Relaxed structures from a DFT study of interstitial H in SiO2 (P3221)

They can include metastable forms and reference structures, such as a clean host or a free molecule. Learned potentials proposed many of the starting structures, and made any amorphous part.

A periodic cell (HO96Si48, charge +1), relaxed in HSE06:
145
Lattice="-12.4556 4.3147 0 -2.4911 -12.9442 0 7.4733 4.3147 10.9336" pbc="T T T"
Si -6.163 -10.677 0
Si -13.737 -6.323 0.006
Si -11.211 -2.14 0.009
Si -1.212 -2.062 0.018
Si -8.624 2.239 0.014
O -4.726 -10.411 0.689
O -2.28 -6.12 0.694
O -4.769 -1.845 0.714
O -12.228 2.507 0.698
O -7.207 2.493 0.727
O -7.311 -6.126 0.778
O -9.844 -1.856 0.795
O -12.306 -5.773 0.854
H -12.3 -4.787 0.931
O -9.85 -6.838 0.973
O -12.311 -2.802 1.036
O -4.784 -6.806 1.105
O -7.295 -2.503 1.061
O -2.266 -2.517 1.148
O -9.722 1.837 1.121
O -4.71 1.821 1.148
O -2.262 -11.11 1.162
Si -1.227 -6.633 1.796
Si -8.676 -2.254 1.837
Si -3.7 -2.275 1.839
Si -11.156 2.059 1.813
Si -3.723 -10.885 1.853
Si -6.19 -6.572 1.851
Si -11.108 -6.548 1.886
Si -6.139 2.054 1.85
O -11.783 -7.878 2.415
O -1.763 -7.965 2.523
O -11.603 0.688 2.523
O -1.699 0.673 2.508
O -6.632 -7.951 2.553
O -9.078 -3.626 2.586
O -4.162 -3.641 2.559
O -6.603 0.686 2.559
O -0.953 -5.475 2.867
O -8.523 -1.075 2.92
O -3.591 -1.102 2.941
O 1.397 -1.094 2.933
O -3.602 -9.755 2.992
O -10.912 -5.431 2.994
O -6.056 -5.417 2.964
O -6.04 3.229 2.954
Si -0.083 -4.342 3.62
Si -7.58 0.009 3.648
Si -2.625 -0.022 3.639
Si -10.124 4.326 3.619
Si -7.577 -8.631 3.668
Si -2.669 -8.638 3.684
Si -9.991 -4.3 3.721
Si -5.113 -4.319 3.671
O -1.059 -3.269 4.318
O -8.523 1.126 4.321
O 1.432 1.119 4.349
O -8.504 -7.505 4.361
O -3.593 -7.539 4.403
O -10.994 -3.231 4.369
O -6.053 -3.208 4.36
O -3.529 1.093 4.365
O -1.668 -0.737 4.719
O -9.102 3.659 4.667
O -1.677 -9.312 4.76
O -9.081 -4.995 4.842
O -4.198 -5.017 4.8
O 0.838 -5.025 4.751
O -6.689 -0.695 4.791
O -4.166 3.614 4.788
Si -1.188 -2.1 5.427
Si -8.643 2.299 5.418
Si -8.628 -6.39 5.522
Si -3.693 -6.367 5.514
Si 1.314 -6.378 5.477
Si -6.177 -2.056 5.48
Si -3.668 2.249 5.48
Si 1.313 2.276 5.471
O 0.232 -1.829 6.136
O 2.747 2.54 6.15
O -7.218 2.551 6.127
O -2.241 -6.1 6.156
O -9.715 -1.805 6.174
O -4.746 -1.785 6.169
O -2.244 2.532 6.176
O -7.22 -6.165 6.262
O -2.257 -2.551 6.548
O 2.741 -2.45 6.541
O 0.242 -6.842 6.584
O -7.222 -2.527 6.619
O -4.738 1.781 6.594
O 0.257 1.811 6.591
O -7.238 6.089 6.599
O -4.716 -6.806 6.683
Si -1.183 -6.566 7.281
Si -8.658 -2.268 7.297
Si -3.667 -2.266 7.263
Si 1.311 -2.255 7.256
Si -6.172 2.084 7.262
Si -1.172 2.067 7.285
Si 3.791 2.061 7.287
Si -6.145 -6.571 7.391
O -1.69 -7.923 7.982
O 3.316 -7.937 8.02
O -4.166 -3.618 7.983
O 0.866 -3.634 7.965
O -6.689 0.734 7.983
O -1.654 0.684 7.956
O 3.276 0.699 7.969
O -4.095 5.017 8.14
O -1.037 -5.407 8.392
O 3.919 -5.417 8.41
O -3.514 -1.127 8.398
O 1.414 -1.107 8.387
O -6.037 3.247 8.368
O -1.046 3.199 8.423
O 3.924 3.213 8.406
O -6.044 -5.374 8.481
Si 2.365 -8.633 9.124
Si -5.026 -4.319 9.14
Si -0.08 -4.313 9.082
Si -7.634 0.04 9.079
Si -2.576 -0.007 9.069
Si 2.349 0.002 9.088
Si -0.103 4.31 9.11
Si -5.124 4.307 9.16
O 1.429 -7.527 9.826
O -1.014 -3.193 9.775
O 3.884 -3.204 9.814
O -3.534 1.076 9.784
O 1.404 1.092 9.798
O -6.081 5.406 9.838
O -1.049 5.382 9.849
O -5.846 -3.18 9.968
O -4.061 -5.021 10.209
O 0.832 -5.001 10.22
O -6.68 -0.661 10.209
O -1.649 -0.673 10.21
O 3.294 -0.679 10.206
O 0.863 3.629 10.206
O 5.787 3.621 10.246
O -4.295 3.546 10.326
Si -1.188 -2.054 10.889
Si 3.759 -2.038 10.924
Si 1.291 2.25 10.914

A periodic cell (HO96Si48, charge -1), relaxed in HSE06:
145
Lattice="-12.4556 4.3147 0 -2.4911 -12.9442 0 7.4733 4.3147 10.9336" pbc="T T T"
Si -8.66 -6.36 0.018
Si -3.624 -6.44 0.031
Si -6.152 -2.071 0.002
Si -1.184 -2.049 0.021
Si -13.505 -6.7 0.113
O -7.189 -6.136 0.648
H -13.139 -8.053 0.694
O -9.725 -1.855 0.686
O -4.746 -1.774 0.724
O -7.268 2.589 0.68
O -4.888 -10.281 0.784
O -2.238 -6.079 0.773
O -12.137 -5.988 0.789
O -12.257 2.545 0.778
O -4.826 1.755 1.043
O -9.745 1.854 1.019
O -2.412 -11.04 1.069
O -4.72 -6.852 1.146
O -12.208 -2.562 1.125
O -7.228 -2.493 1.123
O -2.273 -2.527 1.109
O -9.655 -6.78 1.205
Si -3.763 -10.808 1.816
Si -6.159 -6.582 1.808
Si -8.659 -2.261 1.822
Si -3.682 -2.264 1.832
Si -11.114 2.102 1.818
Si -6.215 2.073 1.783
Si -1.156 -6.586 1.854
Si -11.109 -6.524 1.882
O -6.669 -7.924 2.537
O -4.163 -3.641 2.513
O -11.542 0.706 2.518
O -6.723 0.715 2.483
O -1.806 0.757 2.482
O -11.499 -7.898 2.647
O -1.665 -7.926 2.579
O -9.097 -3.62 2.56
O -6.056 -5.408 2.913
O -8.564 -1.086 2.923
O -6.033 3.205 2.916
O -3.598 -9.716 3.001
O -10.974 -5.392 3.038
O -0.959 -5.419 2.954
O -3.557 -1.132 2.971
O 1.538 -1.107 2.97
Si -7.606 -8.634 3.64
Si -5.109 -4.321 3.629
Si -0.033 -4.291 3.63
Si -7.616 0.011 3.624
Si -2.64 0.02 3.631
Si -2.617 -8.637 3.665
Si -10.024 -4.291 3.699
Si -10.001 4.327 3.68
O -6.029 -3.2 4.323
O -0.984 -3.169 4.289
O -8.562 -7.549 4.35
O -3.553 -7.526 4.358
O -10.929 -3.164 4.409
O -8.54 1.103 4.357
O -3.602 1.065 4.392
O 1.476 1.093 4.371
O -6.653 -0.686 4.712
O -1.622 -0.645 4.694
O -1.682 -9.334 4.784
O -9.076 -4.991 4.803
O -4.194 -5.021 4.756
O 0.879 -4.959 4.783
O -9.113 3.617 4.837
O -4.191 3.603 4.76
Si -6.165 -2.041 5.437
Si -1.152 -2.012 5.4
Si -8.656 -6.392 5.472
Si -3.685 -6.373 5.467
Si 1.35 -6.317 5.513
Si -8.664 2.225 5.51
Si -3.705 2.247 5.484
Si 1.304 2.246 5.479
O -2.25 -6.1 6.142
O -4.745 -1.756 6.139
O 0.249 -1.746 6.146
O -7.214 -6.198 6.151
O -2.265 2.507 6.16
O 2.709 2.522 6.219
O -9.716 -1.726 6.269
O -7.253 2.419 6.253
O -7.241 -2.517 6.532
O -2.242 -2.487 6.478
O -4.723 -6.868 6.596
O 0.242 -6.786 6.589
O 2.697 -2.567 6.593
O -4.743 1.807 6.631
O 0.223 1.764 6.577
O -7.243 6.12 6.59
Si -3.659 -2.28 7.216
Si -6.154 -6.614 7.289
Si -1.197 -6.557 7.271
Si -8.611 -2.245 7.333
Si 1.28 -2.249 7.279
Si -1.2 2.039 7.277
Si 3.798 2.068 7.316
Si -6.163 2.003 7.372
O -4.093 -3.718 7.79
O -1.663 -7.937 7.962
O -9.114 -3.636 7.983
O 0.73 -3.587 7.983
O -1.687 0.682 7.989
O 3.338 0.704 8.039
O -4.138 4.974 8.019
O -6.552 0.643 8.118
O -6.043 -5.426 8.358
O -1.116 -5.403 8.392
O -3.492 -1.178 8.383
O 1.444 -1.091 8.387
O -6.051 3.216 8.436
O -1.05 3.207 8.379
O 3.939 3.236 8.419
O 4.03 -5.455 8.473
Si -5.063 -4.287 8.966
Si 2.406 -8.611 9.114
Si -0.193 -4.292 9.101
Si -2.615 -0.038 9.102
Si 2.411 -0.04 9.129
Si -5.087 4.297 9.135
Si -0.096 4.298 9.08
Si -7.419 -0.137 9.265
O -5.924 -3.059 9.495
O 1.491 -7.486 9.812
O -1.129 -3.204 9.826
O -3.564 1.067 9.79
O -5.995 5.422 9.844
O -1.014 5.39 9.814
O 4.059 -3.329 9.934
O 1.481 1.038 9.881
O -4.098 -5.01 10.048
O 0.743 -4.994 10.202
O 3.351 -0.797 10.191
O -1.662 -0.682 10.236
O -4.16 3.582 10.243
O 0.854 3.576 10.165
O 5.808 3.619 10.233
O -6.512 -0.858 10.329
Si 1.254 -6.339 10.922
Si -3.684 2.203 10.927
Si -1.186 6.617 10.852

A periodic cell (HO96Si48, charge +1), relaxed in DD-r2SCAN (41.7% exact exchange):
145
Lattice="-12.2604 4.2471 0 -2.4521 -12.7414 0 7.3562 4.2471 10.7833" pbc="T T T"
Si -13.519 -6.199 0.002
Si -1.18 -2.004 0.01
Si -8.481 2.232 0.007
O -4.614 -10.241 0.642
O -2.199 -6.018 0.64
O -11.99 2.471 0.643
O -7.14 -6.018 0.712
O -9.629 -1.815 0.724
O -4.642 -1.801 0.652
O -7.05 2.459 0.669
O -12.077 -5.68 0.808
H -12.06 -4.704 0.891
O -9.645 -6.723 1.006
O -12.066 -2.742 1.047
O -4.659 -6.705 1.125
O -7.121 -2.471 1.091
O -9.523 1.799 1.139
O -2.191 -10.944 1.17
O -2.184 -2.478 1.161
O -4.595 1.787 1.162
Si -3.657 -10.735 1.82
Si -6.081 -6.491 1.818
Si -1.195 -6.545 1.764
Si -3.631 -2.258 1.803
Si -8.525 -2.246 1.804
Si -10.969 2.002 1.781
Si -6.036 1.997 1.817
Si -10.932 -6.466 1.863
O -11.622 -7.792 2.345
O -1.75 -7.884 2.436
O -11.449 0.633 2.442
O -1.699 0.626 2.434
O -6.564 -7.867 2.467
O -8.978 -3.62 2.49
O -4.129 -3.621 2.472
O -6.535 0.631 2.474
O -0.973 -5.427 2.871
O -8.417 -1.114 2.924
O -3.56 -1.125 2.932
O 1.349 -1.117 2.921
O -5.975 3.134 2.946
O -3.568 -9.638 2.977
O -10.788 -5.381 2.995
O -5.986 -5.376 2.958
Si -7.492 -8.496 3.61
Si -2.647 -8.5 3.62
Si -0.114 -4.269 3.568
Si -5.06 -4.25 3.612
Si -7.491 0.003 3.595
Si -2.616 -0.017 3.585
Si -9.996 4.258 3.564
Si -9.871 -4.231 3.661
O -1.069 -3.167 4.216
O -8.419 1.139 4.225
O 1.378 1.14 4.248
O -3.554 -7.373 4.287
O -8.405 -7.347 4.254
O -10.844 -3.129 4.265
O -5.986 -3.12 4.259
O -3.51 1.121 4.259
O -8.985 3.638 4.634
O -1.669 -9.122 4.721
O 0.798 -4.895 4.723
O -1.671 -0.675 4.694
O -8.965 -4.873 4.8
O -4.145 -4.889 4.76
O -6.597 -0.641 4.755
O -4.126 3.605 4.752
Si -1.155 -2.036 5.349
Si -8.498 2.281 5.341
Si -8.483 -6.263 5.433
Si -3.619 -6.241 5.424
Si 1.306 -6.246 5.399
Si -6.066 -2 5.4
Si -3.601 2.241 5.396
Si 1.305 2.265 5.389
O -2.161 -6.004 6.029
O -4.622 -1.76 6.04
O 0.279 -1.789 6.007
O -7.06 2.511 6.001
O -2.163 2.496 6.043
O 2.751 2.5 6.021
O -7.058 -6.059 6.117
O -9.516 -1.765 6.05
O 0.287 -6.732 6.529
O -2.168 -2.507 6.497
O 2.744 -2.415 6.49
O -4.619 1.759 6.536
O 0.299 1.789 6.533
O -7.075 5.996 6.541
O -4.598 -6.705 6.605
O -7.062 -2.483 6.56
Si -1.153 -6.485 7.177
Si -8.51 -2.251 7.193
Si -3.594 -2.253 7.16
Si 1.301 -2.237 7.154
Si -6.065 2.027 7.158
Si -1.142 2.017 7.177
Si 3.745 2.007 7.181
Si -6.036 -6.49 7.269
O -1.682 -7.842 7.831
O -4.113 -3.606 7.832
O 0.823 -3.612 7.816
O -1.65 0.635 7.801
O 3.207 0.646 7.817
O -6.605 0.676 7.828
O 3.239 -7.853 7.862
O -4.063 4.897 7.967
O -1.052 -5.359 8.309
O 3.834 -5.373 8.334
O -3.488 -1.145 8.315
O 1.365 -1.123 8.304
O -1.061 3.115 8.336
O 3.834 3.125 8.322
O -5.978 3.151 8.291
O -5.967 -5.331 8.383
Si -2.565 -0.001 8.935
Si 2.3 -8.494 8.991
Si -4.977 -4.247 9.005
Si -0.113 -4.242 8.954
Si -7.542 0.043 8.951
Si 2.284 0.009 8.958
Si -5.073 4.242 9.023
Si -0.135 4.249 8.978
O 1.381 -7.365 9.647
O -1.033 -3.1 9.599
O 3.795 -3.102 9.628
O -3.509 1.106 9.6
O 1.357 1.129 9.614
O -6.009 5.366 9.657
O -1.065 5.356 9.656
O -5.797 -3.08 9.761
O -4.035 -4.888 10.116
O 0.789 -4.877 10.113
O -6.603 -0.597 10.11
O -1.655 -0.616 10.102
O 3.211 -0.619 10.106
O 0.806 3.621 10.108
O 5.674 3.609 10.135
O -4.24 3.541 10.206
Si -1.159 -1.992 10.735
Si 1.296 -6.237 10.778
Si 3.71 -1.979 10.769
Si -3.661 2.175 10.778
Si 1.283 2.244 10.759

A periodic cell (HO96Si48, charge -1), relaxed in DD-r2SCAN (41.7% exact exchange):
145
Lattice="-12.2604 4.2471 0 -2.4521 -12.7414 0 7.3562 4.2471 10.7833" pbc="T T T"
Si -3.549 -6.314 0.025
Si -8.501 -6.234 0.02
Si -1.152 -1.998 0.013
Si -13.282 -6.581 0.129
O -7.022 -6.024 0.601
O -9.528 -1.816 0.633
O -7.073 2.535 0.613
O -4.711 -10.137 0.691
H -12.941 -7.949 0.672
O -2.147 -5.979 0.716
O -11.875 -5.923 0.727
O -4.618 -1.753 0.666
O -12.004 2.493 0.703
O -7.068 -2.451 1.142
O -2.181 -2.484 1.138
O -4.664 1.749 1.102
O -9.52 1.848 1.054
O -2.269 -10.805 1.211
O -9.435 -6.67 1.235
O -4.594 -6.738 1.167
O -11.966 -2.53 1.153
Si -3.685 -10.634 1.817
Si -6.044 -6.492 1.782
Si -1.126 -6.502 1.83
Si -8.511 -2.239 1.791
Si -3.607 -2.244 1.804
Si -6.088 2.027 1.763
Si -10.918 2.059 1.787
Si -10.903 -6.445 1.858
O -4.115 -3.615 2.448
O -6.623 0.672 2.418
O -1.791 0.727 2.425
O -6.583 -7.834 2.46
O -1.682 -7.83 2.512
O -8.98 -3.593 2.488
O -11.373 0.67 2.452
O -11.315 -7.815 2.587
O -5.982 -5.355 2.911
O -0.965 -5.361 2.944
O -8.452 -1.094 2.908
O -5.974 3.134 2.913
O -3.633 -9.555 3.01
O -10.828 -5.337 3.024
O -3.527 -1.135 2.952
O 1.48 -1.104 2.952
Si -7.514 -8.484 3.588
Si -2.632 -8.478 3.621
Si -9.9 -4.211 3.644
Si -5.06 -4.237 3.581
Si -0.057 -4.211 3.576
Si -7.524 0.025 3.57
Si -2.631 0.032 3.581
Si -9.871 4.27 3.629
O -5.972 -3.09 4.21
O -1 -3.072 4.184
O -8.442 1.142 4.244
O -8.444 -7.367 4.252
O -3.532 -7.331 4.271
O -10.798 -3.065 4.302
O -3.584 1.1 4.291
O 1.43 1.133 4.265
O -4.164 -4.871 4.745
O -6.589 -0.62 4.696
O -1.638 -0.591 4.674
O -4.155 3.6 4.734
O -1.71 -9.14 4.754
O -8.965 -4.855 4.775
O 0.837 -4.827 4.755
O -9.013 3.605 4.816
Si -1.136 -1.959 5.326
Si -8.513 -6.253 5.399
Si -3.627 -6.221 5.408
Si 1.33 -6.189 5.433
Si -6.068 -1.977 5.36
Si -8.53 2.213 5.431
Si -3.643 2.244 5.408
Si 1.283 2.245 5.399
O -7.068 -6.077 6.046
O -2.183 -5.975 6.042
O -4.635 -1.716 6.013
O 0.278 -1.722 6.029
O -2.193 2.472 6.04
O -9.524 -1.699 6.14
O -7.105 2.375 6.128
O 2.699 2.506 6.094
O -2.176 -2.462 6.425
O 0.27 -6.674 6.532
O -7.086 -2.488 6.476
O 2.688 -2.54 6.533
O 0.258 1.732 6.518
O -7.098 6.026 6.528
O -4.616 -6.744 6.551
O -4.63 1.781 6.575
Si -3.604 -2.264 7.114
Si -6.059 -6.526 7.201
Si -1.175 -6.473 7.177
Si -8.473 -2.239 7.229
Si 1.26 -2.247 7.177
Si -1.176 1.98 7.174
Si 3.737 2.014 7.208
Si -6.063 1.941 7.267
O -4.087 -3.686 7.65
O -1.671 -7.857 7.805
O -9.01 -3.622 7.834
O 0.687 -3.586 7.83
O -1.69 0.624 7.838
O 3.243 0.646 7.869
O -4.111 4.853 7.869
O -6.471 0.575 7.965
O -5.981 -5.384 8.307
O -1.123 -5.373 8.337
O -3.469 -1.198 8.302
O 1.388 -1.13 8.313
O -1.062 3.109 8.304
O 3.844 3.133 8.347
O 3.933 -5.42 8.394
O -5.994 3.116 8.358
Si -5.017 -4.221 8.855
Si 2.33 -8.482 8.989
Si -0.213 -4.233 8.985
Si -2.605 -0.042 8.977
Si 2.339 -0.045 8.995
Si -5.047 4.224 9.007
Si -0.125 4.227 8.952
Si -7.331 -0.147 9.138
O -5.87 -2.994 9.366
O 1.422 -7.341 9.639
O -3.536 1.087 9.622
O -1.032 5.338 9.64
O -1.126 -3.116 9.665
O 1.425 1.06 9.698
O -5.946 5.371 9.662
O 3.975 -3.243 9.756
O -4.024 -4.886 9.929
O 0.723 -4.874 10.106
O 3.279 -0.741 10.081
O -1.658 -0.632 10.128
O -4.131 3.563 10.139
O 0.823 3.567 10.06
O 5.692 3.606 10.129
O -6.439 -0.824 10.226
Si -1.135 6.539 10.697
Si 1.265 -6.219 10.772
Si -3.618 2.19 10.777
Si 1.315 2.231 10.779

A periodic cell (HO96Si48, charge +1), relaxed in r2SCAN:
145
Lattice="-12.2978 4.2601 0 -2.4596 -12.7802 0 7.3787 4.2601 10.8319" pbc="T T T"
Si -13.56 -6.205 0
Si -1.176 -1.999 0.01
Si -8.501 2.252 0.005
O -4.604 -10.26 0.626
O -2.178 -6.027 0.619
O -4.628 -1.794 0.63
O -11.997 2.487 0.622
O -7.042 2.478 0.644
O -7.127 -6.019 0.687
O -9.628 -1.81 0.701
O -12.089 -5.69 0.795
H -12.071 -4.699 0.888
O -9.64 -6.754 1.041
O -12.077 -2.77 1.064
O -7.112 -2.495 1.123
O -2.175 -10.99 1.194
O -4.642 -6.739 1.155
O -2.162 -2.495 1.189
O -9.522 1.796 1.17
O -4.584 1.779 1.189
Si -3.664 -10.778 1.829
Si -1.193 -6.578 1.769
Si -6.092 -6.521 1.825
Si -8.544 -2.267 1.812
Si -3.635 -2.275 1.81
Si -10.994 1.998 1.789
Si -6.051 1.992 1.822
Si -10.958 -6.496 1.88
O -11.659 -7.844 2.334
O -1.761 -7.937 2.424
O -11.483 0.606 2.432
O -1.709 0.599 2.423
O -6.594 -7.918 2.451
O -9.015 -3.665 2.475
O -4.146 -3.661 2.459
O -6.566 0.604 2.459
O -0.994 -5.463 2.906
O -3.599 -9.687 3.015
O -10.848 -5.418 3.043
O -6.024 -5.413 2.996
O -8.466 -1.141 2.963
O -3.594 -1.147 2.968
O 1.33 -1.137 2.955
O -6.018 3.123 2.98
Si -7.529 -8.521 3.623
Si -2.666 -8.526 3.636
Si -5.086 -4.263 3.629
Si -0.124 -4.282 3.584
Si -7.527 0.001 3.611
Si -2.637 -0.017 3.601
Si -10.038 4.271 3.581
Si -9.914 -4.243 3.68
O -8.455 -7.351 4.248
O -1.094 -3.158 4.211
O -8.469 1.157 4.223
O 1.359 1.163 4.245
O -3.589 -7.378 4.282
O -10.898 -3.117 4.263
O -6.026 -3.113 4.257
O -3.545 1.143 4.255
O -1.681 -0.647 4.74
O -9.017 3.676 4.678
O -1.677 -9.119 4.766
O -8.994 -4.858 4.845
O -4.16 -4.875 4.804
O 0.795 -4.879 4.77
O -6.619 -0.614 4.797
O -4.143 3.647 4.794
Si -3.623 -6.251 5.447
Si 1.317 -6.253 5.427
Si -6.077 -1.996 5.424
Si -1.152 -2.031 5.373
Si -8.519 2.296 5.366
Si -3.607 2.26 5.42
Si 1.316 2.284 5.414
Si -8.503 -6.273 5.456
O -2.139 -6.016 6.033
O -4.607 -1.755 6.043
O 0.308 -1.783 6.011
O -7.056 2.528 6.005
O -2.143 2.514 6.048
O 2.787 2.518 6.028
O -7.05 -6.07 6.116
O -9.516 -1.757 6.056
O -2.145 -2.527 6.549
O 2.779 -2.434 6.546
O 0.316 -6.762 6.585
O -7.055 -2.498 6.612
O -4.607 1.757 6.588
O 0.328 1.785 6.585
O -7.069 6.004 6.594
O -4.583 -6.739 6.655
Si -1.151 -6.516 7.211
Si -8.528 -2.268 7.226
Si -3.598 -2.272 7.191
Si 1.311 -2.253 7.188
Si -6.079 2.023 7.19
Si -1.139 2.012 7.209
Si 3.763 2.003 7.214
Si -6.047 -6.523 7.298
O -1.69 -7.896 7.846
O 0.819 -3.651 7.831
O -4.13 -3.648 7.842
O -6.63 0.647 7.838
O -1.655 0.605 7.81
O 3.214 0.62 7.831
O 3.246 -7.906 7.874
O -4.079 4.879 7.978
O -6.008 -5.367 8.439
O -1.081 -5.392 8.37
O 3.823 -5.409 8.397
O -3.519 -1.169 8.376
O 1.347 -1.143 8.364
O -6.023 3.141 8.353
O -1.088 3.105 8.397
O 3.824 3.117 8.383
Si 2.297 -8.52 9.032
Si -5.007 -4.26 9.042
Si -0.128 -4.254 8.996
Si -7.579 0.045 8.989
Si -2.583 -0.001 8.972
Si 2.28 0.011 8.999
Si -0.15 4.262 9.02
Si -5.101 4.254 9.063
O -1.06 -3.089 9.62
O 3.782 -3.09 9.645
O -3.54 1.133 9.609
O 1.339 1.154 9.633
O 1.364 -7.368 9.667
O -6.048 5.401 9.677
O -1.095 5.393 9.675
O -5.843 -3.068 9.771
O -4.056 -4.87 10.185
O 0.783 -4.863 10.183
O -6.631 -0.565 10.179
O -1.67 -0.587 10.173
O 3.214 -0.591 10.177
O 0.797 3.661 10.182
O 5.689 3.65 10.203
O -4.26 3.579 10.277
Si 1.305 -6.245 10.828
Si -1.154 -1.984 10.784
Si 3.727 -1.974 10.817
Si -3.664 2.191 10.82
Si 1.293 2.262 10.809

A periodic cell (HO96Si48, charge -1), relaxed in r2SCAN:
145
Lattice="-12.2978 4.2601 0 -2.4596 -12.7802 0 7.3787 4.2601 10.8319" pbc="T T T"
Si -3.557 -6.322 0.018
Si -8.515 -6.244 0.02
Si -1.149 -1.997 0.005
Si -13.325 -6.591 0.134
O -7.015 -6.029 0.587
O -9.532 -1.805 0.616
O -4.603 -1.753 0.644
O -7.059 2.545 0.593
O -4.682 -10.171 0.665
H -13.015 -7.975 0.661
O -2.125 -5.991 0.687
O -11.879 -5.943 0.696
O -12.006 2.498 0.666
O -4.641 1.746 1.139
O -9.513 1.844 1.094
O -4.58 -6.768 1.193
O -11.977 -2.55 1.183
O -7.063 -2.471 1.168
O -2.155 -2.503 1.164
O -2.226 -10.784 1.298
O -9.432 -6.707 1.26
Si -3.687 -10.662 1.843
Si -6.053 -6.52 1.793
Si -1.128 -6.536 1.835
Si -8.531 -2.256 1.798
Si -3.607 -2.261 1.811
Si -6.093 2.022 1.775
Si -10.947 2.052 1.793
Si -10.927 -6.483 1.858
O -4.125 -3.653 2.439
O -11.416 0.643 2.442
O -6.641 0.644 2.41
O -1.784 0.706 2.42
O -6.603 -7.887 2.451
O -1.703 -7.883 2.499
O -9.016 -3.634 2.472
O -11.352 -7.876 2.569
O -8.494 -1.118 2.946
O -6.016 -5.389 2.951
O -0.999 -5.395 2.976
O -3.551 -1.152 2.982
O 1.448 -1.118 2.979
O -6.014 3.127 2.951
O -3.701 -9.584 3.06
O -10.883 -5.379 3.052
Si -7.545 -8.509 3.606
Si -2.665 -8.497 3.64
Si -5.083 -4.246 3.598
Si -0.077 -4.227 3.591
Si -7.556 0.024 3.588
Si -2.643 0.033 3.598
Si -9.918 4.283 3.639
Si -9.947 -4.229 3.654
O -6.011 -3.075 4.201
O -1.031 -3.067 4.182
O -8.491 1.163 4.238
O -8.487 -7.369 4.251
O -3.563 -7.317 4.269
O -10.865 -3.064 4.288
O -3.613 1.123 4.286
O 1.414 1.159 4.258
O -6.614 -0.591 4.747
O -1.648 -0.569 4.724
O -1.73 -9.139 4.797
O -9 -4.841 4.815
O -4.18 -4.844 4.797
O 0.827 -4.82 4.795
O -4.17 3.64 4.781
O -9.053 3.64 4.855
Si -8.533 -6.258 5.424
Si -3.631 -6.218 5.439
Si -6.08 -1.974 5.386
Si -1.134 -1.96 5.355
Si -3.645 2.26 5.433
Si 1.292 2.266 5.42
Si 1.334 -6.205 5.45
Si -8.549 2.231 5.451
O -4.622 -1.714 6.022
O 0.31 -1.726 6.034
O -2.172 2.49 6.05
O -7.064 -6.077 6.055
O -2.162 -5.974 6.055
O -9.528 -1.704 6.13
O -7.094 2.399 6.12
O 2.735 2.533 6.095
O -7.082 -2.514 6.525
O -2.154 -2.484 6.485
O -4.603 -6.768 6.606
O 0.296 -6.713 6.583
O 2.731 -2.558 6.588
O 0.288 1.727 6.57
O -4.615 1.771 6.625
O -7.093 6.035 6.579
Si -6.072 -6.552 7.237
Si -1.171 -6.503 7.214
Si -3.61 -2.282 7.153
Si 1.275 -2.27 7.21
Si -1.17 1.975 7.209
Si 3.751 2.011 7.237
Si -8.498 -2.261 7.253
Si -6.076 1.934 7.291
O -4.105 -3.722 7.674
O -1.684 -7.908 7.82
O -9.049 -3.665 7.842
O 0.695 -3.633 7.843
O -1.695 0.595 7.853
O 3.243 0.618 7.872
O -4.129 4.84 7.881
O -6.505 0.545 7.965
O 3.909 -5.456 8.444
O -6.02 -5.419 8.376
O -1.138 -5.412 8.404
O -3.502 -1.218 8.365
O 1.368 -1.156 8.374
O -6.035 3.104 8.412
O -1.084 3.096 8.37
O 3.831 3.12 8.41
Si -5.046 -4.232 8.904
Si 2.323 -8.511 9.028
Si -0.215 -4.249 9.029
Si -2.621 -0.042 9.021
Si 2.331 -0.043 9.032
Si -5.077 4.234 9.044
Si -0.138 4.241 8.996
Si -7.375 -0.148 9.17
O -5.912 -2.983 9.39
O -3.565 1.108 9.647
O 1.4 -7.349 9.66
O -1.141 -3.107 9.686
O 1.402 1.087 9.71
O -5.995 5.402 9.673
O -1.064 5.371 9.663
O 3.955 -3.232 9.763
O -4.036 -4.871 10.003
O 3.283 -0.707 10.149
O 0.822 3.613 10.134
O 0.731 -4.861 10.18
O -1.664 -0.607 10.197
O -4.153 3.602 10.208
O 5.708 3.646 10.195
O -6.476 -0.803 10.287
Si 1.283 -6.231 10.823
Si -3.624 2.208 10.828
Si 1.325 2.249 10.826
Si -1.129 6.567 10.751
